Relaxed structures: amorphous B68Y17P15 oxide

A learned potential made each cell by melting and quenching, and DFT then relaxed it at 0 K.

A cell of the glass, with its volume free (B26O63P6Y6), relaxed in r2SCAN+rVV10:
101
Lattice="10.5602 0 0 0 10.5602 0 0 0 10.5602" pbc="T T T"
B 4.486 5.488 0.34
B 6.952 5.722 0.461
O 6.317 8.923 0.499
B 9.575 10.287 0.809
O 2.551 3.433 0.964
O 0.052 5.455 1.033
O 8.318 3.157 1.235
O 4.024 9.688 1.171
O 10.438 9.464 1.339
O 8.692 0.578 1.403
O 4.145 5.858 1.622
Y 1.907 8.854 1.614
O 7.079 5.169 1.719
P 5.371 9.284 1.693
B 7.906 4.151 2.073
B 0.145 6.375 2.069
O 0.961 1.981 2.227
P 2.169 2.861 2.335
O 1.243 7.02 2.393
O 6.102 10.511 2.413
O 9.463 6.538 2.724
O 5.363 8.132 2.651
O 3.406 2.009 2.812
O 4.771 3.918 2.796
B 4.349 5.225 2.792
Y 9.44 1.981 2.858
O 2.029 4.046 3.29
B 4.464 2.73 3.367
O 8.348 3.947 3.385
O 2.104 9.827 3.573
B 6.532 10.514 3.733
O 8.068 8.372 3.867
O 7.699 0.747 3.987
O 4.223 5.912 3.985
P 8.847 7.093 4.021
O 7.665 6.072 4.348
O 5.159 2.212 4.425
B 7.881 4.631 4.651
Y 5.923 7.633 4.726
B 1.78 3.912 4.829
O 5.958 9.927 4.763
O 6.523 4.121 4.889
O 0.45 4.375 5
P 1.632 9.765 4.985
O 1.959 2.493 5.095
B 6.184 2.861 5.093
O 9.442 1.864 5.156
O 9.831 7.106 5.164
O 0.144 9.877 5.195
B 3.906 5.374 5.255
P 8.166 1.164 5.474
O 2.837 4.646 5.526
O 8.75 4.45 5.734
O 2.093 8.413 5.652
O 2.355 0.297 5.847
O 6.957 2.027 5.947
B 10.056 4.16 5.943
B 1.908 1.61 6.082
O 4.825 5.866 6.176
O 4.404 8.53 6.234
O 8.22 0.061 6.499
B 3.158 8.214 6.529
O 7.189 8.16 6.58
Y 9.472 8.648 6.64
Y 5.849 10.066 7.053
O 10.361 3.655 7.207
B 5.604 5.39 7.245
O 1.389 1.811 7.344
O 4.72 1.223 7.585
B 0.295 2.55 7.744
O 5.441 4.104 7.663
O 6.522 6.177 7.798
O 2.794 7.67 7.773
B 7.034 7.489 7.854
O 0.604 8.901 8.095
O 8.451 7.442 8.403
B 6.244 3.475 8.603
O 6.167 8.367 8.733
P 1.933 8.565 8.722
O 2.857 9.887 8.734
B 4.569 1.732 8.797
O 10.165 1.939 8.816
O 7.549 3.547 8.819
O 10.088 6.019 9.306
O 6.711 10.553 9.317
B 2.54 0.525 9.356
O 5.549 2.526 9.422
B 8.83 6.552 9.38
B 0.041 0.812 9.503
O 3.434 1.505 9.566
B 6.428 9.295 9.712
O 1.241 4.492 9.803
O 9.555 0.044 9.93
O 1.3 0.603 9.946
Y 7.844 1.792 10.048
O 3.526 4.989 10.068
O 1.909 7.969 10.088
B 0.253 5.348 10.251
O 5.729 5.697 10.409
O 8.032 6.263 10.438
B 2.415 4.317 10.462

A cell of the glass, with its volume free (B26O62P5Y7), relaxed in r2SCAN+rVV10:
100
Lattice="10.6788 0 0 0 10.6788 0 0 0 10.6788" pbc="T T T"
P 7.615 2.195 0.148
O 0.998 4.587 0.237
O 9.081 2.661 0.417
O 3.272 10.052 0.54
O 7.327 0.829 0.744
O 6.607 3.146 0.861
O 0.562 6.852 0.918
B 6.014 7.809 0.906
O 3.48 1.702 0.95
B 3.177 0.471 1.39
O 6.49 8.978 1.428
B 1.074 4.124 1.491
O 6.269 6.551 1.45
B 9.611 2.569 1.706
B 7.518 6.122 1.829
O 8.598 6.943 1.833
B 1.366 7.269 1.896
O 0.077 3.276 2.01
B 6.624 3.917 2.022
O 9.51 9.166 1.992
O 7.652 4.808 2.167
O 2.546 6.701 2.326
O 2.088 4.358 2.391
B 8.735 8.093 2.525
B 0.095 9.365 2.481
O 1.076 8.457 2.571
O 2.781 0.224 2.706
O 8.999 1.898 2.683
B 2.858 5.436 2.722
O 5.576 3.776 2.839
Y 7.505 10.612 2.908
O 0.339 10.633 3.001
O 3.954 5.317 3.548
O 5.544 0.347 3.641
P 1.622 0.547 3.687
O 8.182 8.384 3.718
B 5.051 4.602 3.805
O 1.41 1.983 3.929
O 10.43 5.349 4.168
Y 10.143 3.145 4.341
O 7.938 3.604 4.618
B 5.037 0.369 4.857
O 7.919 0.614 4.966
O 5.719 4.772 5.029
O 1.862 10.418 4.993
B 10.634 5.495 5.463
O 4.811 1.547 5.611
P 7.143 4.403 5.591
O 4.751 9.814 5.553
O 3.259 3.514 5.672
Y 8.726 7.805 5.827
O 10.079 1.546 5.884
O 2.37 5.699 5.885
P 9.049 0.448 5.957
O 7.811 5.717 6.033
O 0.323 6.79 6.02
O 9.662 9.747 5.953
B 1.882 0.302 6.316
B 3.661 2.248 6.255
O 6.908 8.797 6.301
O 10.39 4.483 6.381
B 2.915 4.572 6.429
O 2.541 1.43 6.549
B 1.618 6.681 6.513
P 5.502 9.111 6.734
O 7.018 3.65 6.945
O 4.789 7.868 7.201
O 1.252 10.322 7.322
O 8.29 0.606 7.369
O 2.111 7.386 7.542
O 4.251 2.602 7.613
Y 6.181 1.642 7.66
O 3.058 4.583 7.849
O 5.516 10.163 7.881
Y 8.933 4.845 8.011
O 9.004 7.076 7.984
B 3.572 3.437 8.456
B 0.762 10.644 8.563
B 8.836 10.641 8.553
O 10.143 0.252 8.804
Y 3.998 6.784 8.909
B 10.042 7.151 8.857
B 1.605 7.728 8.913
O 0.269 8.18 8.943
O 7.477 2.327 9.339
O 8.004 9.949 9.292
O 5.217 5.029 9.442
O 2.659 8.675 9.405
O 10.31 5.96 9.531
O 1.603 0.096 9.675
B 6.44 5.105 9.711
O 1.92 6.503 9.693
O 4.994 1.296 9.798
O 3.385 3.104 9.754
O 7.68 5.179 9.837
B 2.501 9.84 10.079
Y 6.051 10.012 10.156
B 3.994 2.009 10.354
O 5.348 7.864 10.37
B 0.818 5.939 10.482

A cell of the glass, with its volume free (B26O63P6Y6), relaxed in r2SCAN+rVV10:
101
Lattice="10.7173 0 0 0 10.7173 0 0 0 10.7173" pbc="T T T"
O 1.426 0.232 0.314
O 9.753 5.51 0.345
Y 8.226 9.817 0.323
O 3.856 0.049 0.372
B 2.875 1.009 0.356
O 3.513 7.416 0.406
O 5.857 9.586 0.518
O 9.088 1.243 0.577
O 7.486 5.021 0.579
O 10.32 9.323 0.636
O 1.317 3.707 0.755
O 5.547 6.309 0.78
B 6.222 5.178 1.089
B 8.648 5.407 1.141
Y 1.603 5.975 1.073
P 0.89 9.812 1.194
B 2.492 3.248 1.258
B 4.677 10.151 1.34
O 2.844 1.958 1.447
O 1.794 8.642 1.468
O 3.368 4.302 1.603
B 8.46 1.578 1.711
B 3.341 8.059 1.74
O 5.735 4.216 1.929
O 4.131 9.106 2.18
O 5.251 0.455 2.339
O 7.643 0.597 2.283
O 8.712 2.785 2.331
B 4.477 4.082 2.437
O 8.662 5.678 2.501
O 0.6 10.651 2.541
O 3.02 6.999 2.637
O 8.315 8.615 2.561
B 6.454 0.113 2.778
O 0.425 5.614 2.87
P 9.824 5.516 3.548
B 9.036 2.926 3.645
O 4.258 3.689 3.714
O 6.477 9.77 3.733
O 5.059 6.59 3.777
B 3.609 6.718 3.933
P 7.714 8.738 3.915
P 1.039 10.429 4.05
O 9.615 4.061 4.126
O 2.477 0.055 4.24
O 0.614 9.052 4.405
O 8.84 1.906 4.522
O 2.995 5.556 4.516
O 7.09 7.469 4.533
B 3.33 4.272 4.578
B 6.079 6.484 4.626
O 9.59 6.435 4.689
O 0.214 0.846 4.753
O 3.418 7.88 4.874
Y 4.399 10.013 4.99
O 8.544 9.337 5.055
B 9.709 1.204 5.261
O 6.286 5.498 5.547
O 2.784 3.514 5.591
O 6.381 0.817 5.783
O 4.248 1.621 5.866
B 5.628 1.921 5.905
O 6.091 3.197 6.016
B 2.583 7.906 5.985
Y 10.344 7.959 6.035
B 3.241 2.487 6.336
B 5.811 4.5 6.354
O 1.57 7.156 6.362
O 9.351 0.939 6.57
O 2.934 9.094 6.698
O 5.569 9.148 6.799
O 0.362 9.938 6.981
Y 7.469 10.166 7.126
O 4.818 7.02 7.424
O 5.142 4.709 7.545
O 8.328 7.91 7.456
O 2.782 2.33 7.59
P 10.314 0.27 7.72
B 5.143 8.303 7.779
B 2.489 9.512 7.953
B 4.771 5.879 8.182
O 2.938 0.038 8.261
O 0.43 1.362 8.304
O 10.459 7.869 8.491
B 2.773 1.35 8.552
O 9.03 5.857 8.742
P 8.976 7.408 8.742
O 9.244 10.475 8.668
O 1.932 8.665 8.856
B 1.059 7.629 9.06
O 5.069 8.633 9.126
O 6.756 10.313 9.228
O 9.819 3.755 9.434
O 4.408 5.87 9.492
B 9.571 4.998 9.723
O 2.68 1.8 9.844
O 1.216 6.541 9.772
B 5.795 9.574 9.832
O 8.336 7.898 9.996
Y 0.204 2.197 10.307
B 4.505 6.606 10.664

A cell of the glass, with its volume free (B25O63P6Y7), relaxed in r2SCAN+rVV10:
101
Lattice="10.6614 0 0 0 10.6614 0 0 0 10.6614" pbc="T T T"
B 9.988 4.336 0.143
O 1.043 6.356 0.108
O 9.479 5.601 0.195
O 8.851 1.117 0.287
O 4.3 3.056 0.434
O 6.059 9.09 0.46
B 9.089 10.344 0.512
O 2.047 9.23 0.64
P 5.749 2.622 0.702
O 9.14 3.397 0.651
B 9.512 2.086 0.935
B 6.016 5.208 0.935
O 10.462 10.209 1.233
O 6.459 3.911 1.326
B 1.231 9.986 1.262
B 7.005 9.098 1.438
O 8.188 9.746 1.439
O 6.593 6.264 1.497
O 5.829 1.631 1.884
O 10.439 1.875 1.859
O 3.483 7.12 2.094
O 1.452 0.242 2.364
B 10.66 0.584 2.383
O 3.755 0.644 2.492
O 2.275 2.504 2.492
O 0.462 4.325 2.546
O 2.893 4.863 2.573
O 6.716 8.376 2.608
B 6.941 6.907 2.714
B 5.045 0.864 2.787
B 2.904 6.233 2.858
B 2.522 1.127 2.96
Y 8.884 4.358 2.991
O 8.334 6.563 3.04
P 1.803 3.837 3.064
O 9.994 0.338 3.592
O 8.472 2.306 3.628
O 5.698 0.355 3.863
O 6.078 6.561 3.892
B 8.957 1.125 4.106
O 2.202 6.543 4.069
O 7.038 4.373 4.344
B 8.999 6.871 4.282
O 2.361 1.048 4.41
O 0.795 8.605 4.408
Y 5.478 8.821 4.4
O 1.825 3.803 4.574
O 9.838 5.805 4.623
B 6.406 5.494 4.738
O 3.355 8.698 4.67
P 2.066 7.956 4.8
O 8.705 7.973 4.953
O 8.407 0.633 5.239
Y 6.641 2.131 5.257
O 4.643 2.905 5.543
P 1.776 1.1 5.806
O 0.428 1.949 5.78
Y 9.848 9.615 5.805
Y 0.839 5.172 5.924
O 6.085 5.742 6.057
B 3.556 3.064 6.25
O 1.947 7.31 6.262
O 1.431 10.441 6.378
O 5.873 8.789 6.514
O 2.718 1.983 6.664
O 9.912 3.632 6.818
O 3.151 4.343 6.785
B 10.288 2.252 6.898
O 6.225 0.627 6.97
B 8.543 3.926 7.055
O 8.225 5.242 7.058
B 6.911 5.668 7.137
O 7.659 2.92 7.2
O 8.103 9.735 7.328
P 6.582 9.842 7.326
O 10.612 8.329 7.425
O 9.907 1.439 7.847
P 1.172 7.535 7.751
B 3.814 4.776 7.924
O 0.847 6.05 7.973
O 4.055 6.124 8.133
O 6.448 6.058 8.337
B 5.245 6.633 8.611
Y 7.926 1.128 8.722
O 2.161 8.095 8.703
O 4.172 3.871 8.86
O 6.229 9.824 8.859
O 5.178 7.764 9.384
O 7.599 7.946 9.675
B 8.81 8.489 9.798
B 6.324 8.643 9.774
O 9.001 9.865 9.834
O 9.97 7.819 10.14
O 6.479 2.134 10.165
B 4.092 4.254 10.241
O 0.575 4.04 10.333
B 1.497 5.048 10.49
O 2.82 4.979 10.464
O 5.054 5.306 10.649
B 10.35 6.63 10.573
Y 3.205 7.551 10.614

A cell of the glass, with its volume free (B26O63P6Y6), relaxed in r2SCAN+rVV10:
101
Lattice="10.6297 0 0 0 10.6297 0 0 0 10.6297" pbc="T T T"
B 5.471 1.594 0.007
B 5.399 4.202 0.074
O 4.658 7.033 0.212
O 0.309 2.286 0.414
O 2.868 10.118 0.383
B 5.997 6.659 0.462
O 5.641 2.976 0.62
O 6.24 5.195 0.554
O 8.204 1.598 1.148
O 1.869 4.102 1.06
O 5.505 0.808 1.278
O 0.248 5.766 1.333
P 1.116 2.8 1.536
O 8.779 6.683 1.511
B 3.102 9.354 1.465
B 1.547 5.342 1.578
O 6.498 7.341 1.62
O 2.342 8.257 1.743
O 2.293 1.803 1.861
B 10.019 6.486 2.105
B 7.605 6.979 2.239
B 5.051 0.042 2.299
O 2.469 5.987 2.282
O 4.16 9.659 2.289
Y 6.801 2.388 2.679
B 2.597 7.298 2.682
O 0.411 3.071 2.835
B 2.791 2.08 3.136
O 10.337 7.013 3.319
O 3.376 3.291 3.36
O 8.338 4.262 3.415
O 5.574 0.493 3.526
O 6.05 4.759 3.452
B 7.364 5.178 3.556
O 7.595 6.592 3.579
O 8.336 9.714 3.948
O 8.413 1.535 3.985
O 2.912 7.552 3.964
B 8.894 0.265 4.116
O 2.616 1.185 4.132
O 10.269 0.298 4.724
Y 9.857 3.211 4.706
B 3.362 3.76 4.675
O 5.776 2.89 4.782
B 5.567 4.402 4.782
B 5.635 10.519 4.826
O 0.337 5.196 4.925
P 10.541 6.639 4.864
B 2.205 8.229 4.913
O 5.683 9.228 5.035
O 4.216 4.712 5.072
O 0.967 7.675 5.297
B 2.576 1.684 5.431
O 2.54 9.434 5.362
Y 7.575 8.361 5.471
O 2.578 3.068 5.59
O 9.312 6.963 5.657
O 6.476 5.015 5.796
O 5.81 0.797 5.894
B 5.983 2.13 5.905
P 10.216 0.228 6.276
O 8.602 3.822 6.394
O 2.516 0.915 6.507
B 2.272 10.129 6.57
O 10.33 1.699 6.727
O 8.953 10.127 6.732
P 7.222 4.177 6.885
O 0.71 10.018 6.916
O 6.403 2.818 7.045
O 3.099 7.253 7.005
B 2.419 6.199 7.612
O 7.269 8.136 7.697
O 2.919 9.579 7.706
O 1.098 6.47 7.838
B 3.068 8.283 7.929
O 3.041 5.068 7.991
O 7.206 4.915 8.178
B 0.054 6.015 8.592
Y 9.685 9.218 8.809
Y 0.088 2.502 8.883
B 3.421 4.18 8.932
O 10.48 4.698 8.918
O 2.665 3.017 9.007
O 9.751 6.925 9.043
P 6.829 8.329 9.123
O 5.32 8.699 9.224
O 3.141 7.832 9.254
O 1.965 0.922 9.424
O 9.167 0.824 9.465
B 3.08 1.75 9.465
O 4.479 4.458 9.735
O 6.678 1.324 9.825
O 4.313 1.457 9.84
O 8.541 3.088 9.809
B 4.356 7.84 9.818
Y 8.458 5.295 9.917
O 6.877 6.955 9.872
O 7.742 9.257 9.864
O 0.75 9.583 9.967
B 1.829 10.322 10.133
P 8.132 1.655 10.265

A cell of the glass, with its volume free (B26O62P5Y7), relaxed in r2SCAN+rVV10:
100
Lattice="10.8419 0 0 0 10.8419 0 0 0 10.8419" pbc="T T T"
O 9.415 7.627 0.088
O 3.71 5.084 0.164
Y 0.968 8.175 0.245
O 5.156 3.219 0.267
O 1.67 1.296 0.46
O 10.098 0.801 0.625
B 2.013 2.612 0.604
O 6.898 10.301 0.626
O 9.431 5.291 0.675
O 0.918 5.856 0.803
B 10.638 5.304 1.323
O 5.259 1.181 1.359
B 5.468 2.575 1.43
P 6.267 0.087 1.827
O 2.241 3.155 1.84
O 2.262 7.782 2.028
O 0.731 9.546 2.175
O 5.932 3.189 2.505
O 10.725 4.771 2.609
Y 2.435 5.667 2.554
O 7.389 0.788 2.665
Y 10.169 0.49 2.796
B 1.822 8.89 2.766
O 5.614 9.954 2.789
O 9.359 2.836 2.965
B 1.835 2.663 3.121
B 9.636 4.115 3.167
O 4.59 5.722 3.17
O 1.069 1.645 3.373
O 8.846 9.268 3.578
O 2.4 9.174 3.945
Y 7.353 2.687 3.95
O 2.415 3.581 4.022
O 8.716 4.833 3.977
O 6.858 6.261 4.163
O 10.417 7.565 4.18
B 9.942 8.837 4.199
P 5.326 5.975 4.442
O 1.637 6.335 4.458
Y 7.026 10.168 4.5
O 8.799 0.912 4.709
B 7.978 5.664 4.77
O 10.701 9.916 4.846
B 0.692 7.154 4.922
O 6.102 1.365 5.236
O 5.54 4.557 5.246
B 2.186 3.895 5.345
O 4.732 7.003 5.334
B 9.388 1.521 5.734
Y 3.11 8.59 5.797
O 0.997 3.694 5.928
B 4.55 3.891 5.99
O 3.28 4.371 6.044
O 8.194 5.754 6.105
O 8.732 2.681 6.175
O 0.795 7.786 6.162
O 5.079 9.645 6.15
P 0.289 10.464 6.247
O 10.602 1.123 6.272
B 5.578 1.633 6.45
O 1.742 10.399 6.502
O 4.891 2.802 6.709
O 7.443 9.986 6.653
B 0.573 4.341 7.087
O 0.48 5.666 7.084
B 7.531 5.365 7.26
O 10.263 9.786 7.278
P 6.047 10.073 7.277
B 1.001 6.968 7.365
O 5.693 0.769 7.529
B 8.465 3.057 7.486
O 2.459 7.083 7.541
O 7.606 4.076 7.702
O 6.727 6.222 7.936
O 0.163 3.575 8.125
O 8.886 8.099 8.184
B 9.251 9.495 8.174
O 4.485 6.34 8.316
B 3.137 6.244 8.356
O 9.041 2.365 8.503
B 10.394 2.487 8.632
B 9.818 7.194 8.622
O 0.324 7.482 8.582
O 5.909 9.34 8.569
B 5.67 5.859 8.748
O 2.429 5.271 9.01
O 8.757 10.248 9.117
O 9.345 6.021 9.223
O 0.293 1.542 9.277
O 5.838 5.038 9.823
Y 7.46 8.796 10.104
O 0.815 10.126 10.112
B 2.684 4.618 10.16
O 3.085 8.017 10.247
O 2.084 3.415 10.354
P 0.429 0.656 10.537
B 4.307 7.913 10.543
B 9.358 6.304 10.575
B 4.946 4.475 10.691
O 5.532 7.736 10.783
